Relaxed structures: Fm-3m SrS(100) on P42/mnm FeGa3(001)

2 cells of SrS(100) on 1 of FeGa3(001), with [010] along [100]; the film is strained by +2.4% and +2.4% in the plane and −0.6% along its normal. The learned potential PET-MAD placed the film on the substrate, for up to three pairs of terminations. DFT then relaxed up to 6 Å on each side of the interface, with the rest of the substrate held and the rest of the film rigid, and the same atoms of each slab alone.

The interface (14 Fe, 42 Ga, 12 S and 12 Sr atoms), relaxed in r2SCAN+rVV10:
80
Lattice="6.1677 0 0 0 6.1677 0 0 0 53.76" pbc="T T F"
Ga 5.197 1.046 7.252
Ga 4.296 3.467 7.355
Ga 0.485 3.198 8.434
Ga 2.995 6.121 8.388
Fe 5.194 5.211 8.573
Fe 0.89 0.898 8.712
Ga 0.973 5.196 10.149
Ga 5.188 0.991 10.159
Ga 2.158 2.087 10.28
Ga 4.057 4.047 10.278
Fe 4.046 2.122 11.847
Ga 0.004 3.089 11.822
Ga 3.091 6.158 11.829
Fe 2.128 4.041 11.855
Ga 2.126 2.126 13.381
Ga 4.042 4.042 13.381
Ga 5.21 0.958 13.55
Ga 0.958 5.21 13.55
Ga 3.084 0 15.081
Fe 0.966 0.966 15.081
Ga 0 3.084 15.081
Fe 5.202 5.202 15.081
Ga 5.21 0.958 16.611
Ga 0.958 5.21 16.611
Ga 2.126 2.126 16.781
Ga 4.042 4.042 16.781
Ga 3.084 0 18.311
Fe 4.05 2.118 18.311
Ga 0 3.084 18.311
Fe 2.118 4.05 18.311
Ga 2.126 2.126 19.842
Ga 4.042 4.042 19.842
Ga 5.21 0.958 20.011
Ga 0.958 5.21 20.011
Ga 3.084 0 21.542
Fe 0.966 0.966 21.542
Ga 0 3.084 21.542
Fe 5.202 5.202 21.542
Ga 5.21 0.958 23.072
Ga 0.958 5.21 23.072
Ga 2.126 2.126 23.242
Ga 4.042 4.042 23.242
Fe 4.049 2.116 24.772
Ga 0.001 3.108 24.789
Fe 2.124 4.042 24.778
Ga 3.059 6.162 24.779
Ga 2.12 2.111 26.319
Ga 4.058 4.028 26.334
Ga 5.17 0.967 26.417
Ga 1.01 5.161 26.54
Fe 5.279 5.3 27.916
Fe 0.904 0.966 28.049
Ga 6.101 3.129 28.186
Ga 3.008 5.833 28.154
Ga 2.638 2.169 29.193
Ga 5.025 0.926 29.428
Sr 4.963 3.53 31.422
S 1.94 3.362 31.477
Sr 1.821 0.247 31.573
S 4.97 0.394 31.785
Sr 1.909 3.417 34.525
S 4.993 3.465 34.525
S 1.891 0.336 34.557
Sr 4.977 0.382 34.632
Sr 1.899 0.382 37.551
S 4.983 0.382 37.551
S 1.899 3.466 37.551
Sr 4.983 3.466 37.551
S 1.899 0.382 40.545
Sr 4.983 0.382 40.545
Sr 1.899 3.466 40.545
S 4.983 3.466 40.545
Sr 1.906 0.386 43.545
S 4.985 0.384 43.532
S 1.901 3.468 43.532
Sr 4.99 3.47 43.545
S 1.901 0.383 46.51
Sr 4.984 0.383 46.46
Sr 1.901 3.467 46.46
S 4.985 3.467 46.51

The strained slab of Fm-3m SrS(100) alone (12 S and 12 Sr atoms), relaxed in r2SCAN+rVV10:
24
Lattice="6.1677 0 0 0 6.1677 0 0 0 28" pbc="T T F"
S 4.996 0.718 6.535
S 1.914 3.803 6.536
Sr 1.915 0.717 6.587
Sr 4.995 3.801 6.586
S 1.912 0.721 9.519
Sr 4.998 0.719 9.505
Sr 1.913 3.803 9.502
S 4.997 3.804 9.518
Sr 1.912 0.719 12.507
S 4.996 0.719 12.507
S 1.912 3.803 12.507
Sr 4.996 3.803 12.507
S 1.912 0.719 15.501
Sr 4.996 0.719 15.501
Sr 1.912 3.803 15.501
S 4.996 3.803 15.501
Sr 1.919 0.723 18.501
S 4.998 0.721 18.488
S 1.914 3.805 18.488
Sr 5.002 3.807 18.501
Sr 4.997 0.719 21.415
Sr 1.913 3.803 21.415
S 1.913 0.72 21.465
S 4.997 3.804 21.465

The interface (14 Fe, 42 Ga, 12 S and 12 Sr atoms), relaxed in r2SCAN+rVV10:
80
Lattice="6.1677 0 0 0 6.1677 0 0 0 53.76" pbc="T T F"
Ga 2.208 2.197 7.214
Ga 3.964 3.948 7.218
Ga 0.009 3.088 8.387
Ga 3.071 6.151 8.396
Fe 0.884 0.885 8.6
Fe 5.279 5.283 8.596
Ga 5.145 1.02 10.069
Ga 1.008 5.152 10.085
Ga 2.113 2.107 10.25
Ga 4.065 4.058 10.256
Fe 4.043 2.126 11.808
Ga 0.001 3.076 11.803
Fe 2.124 4.043 11.81
Ga 3.086 6.166 11.802
Ga 2.126 2.126 13.344
Ga 4.042 4.042 13.344
Ga 5.21 0.958 13.514
Ga 0.958 5.21 13.514
Ga 3.084 0 15.044
Fe 0.966 0.966 15.044
Ga 0 3.084 15.044
Fe 5.202 5.202 15.044
Ga 5.21 0.958 16.574
Ga 0.958 5.21 16.574
Ga 2.126 2.126 16.744
Ga 4.042 4.042 16.744
Ga 3.084 0 18.274
Fe 4.05 2.118 18.274
Ga 0 3.084 18.274
Fe 2.118 4.05 18.274
Ga 2.126 2.126 19.805
Ga 4.042 4.042 19.805
Ga 5.21 0.958 19.975
Ga 0.958 5.21 19.975
Ga 3.084 0 21.505
Fe 0.966 0.966 21.505
Ga 0 3.084 21.505
Fe 5.202 5.202 21.505
Ga 5.21 0.958 23.035
Ga 0.958 5.21 23.035
Ga 2.126 2.126 23.205
Ga 4.042 4.042 23.205
Ga 3.084 0.001 24.736
Fe 4.041 2.128 24.741
Ga 0 3.085 24.736
Fe 2.127 4.042 24.741
Ga 2.092 2.094 26.269
Ga 4.076 4.077 26.269
Ga 5.115 1.055 26.5
Ga 1.053 5.118 26.5
Fe 0.851 0.854 27.928
Fe 5.317 5.32 27.927
Ga 3.084 0.004 28.213
Ga 6.166 3.087 28.213
Ga 2.18 2.187 29.42
Ga 3.985 3.992 29.42
Sr 4.717 1.46 31.53
Sr 1.447 4.73 31.526
S 1.6 1.614 31.741
S 4.562 4.576 31.74
S 4.648 1.532 34.587
Sr 4.604 4.619 34.65
S 1.516 4.663 34.587
Sr 1.56 1.576 34.65
S 1.54 1.556 37.606
Sr 4.624 1.556 37.606
Sr 1.54 4.639 37.606
S 4.624 4.639 37.606
Sr 1.54 1.556 40.6
S 4.624 1.556 40.6
S 1.54 4.639 40.6
Sr 4.624 4.639 40.6
S 1.542 1.558 43.587
Sr 4.63 1.56 43.6
Sr 1.547 4.643 43.6
S 4.625 4.641 43.587
Sr 1.541 1.556 46.515
Sr 4.625 4.64 46.515
S 4.625 1.557 46.564
S 1.542 4.641 46.564
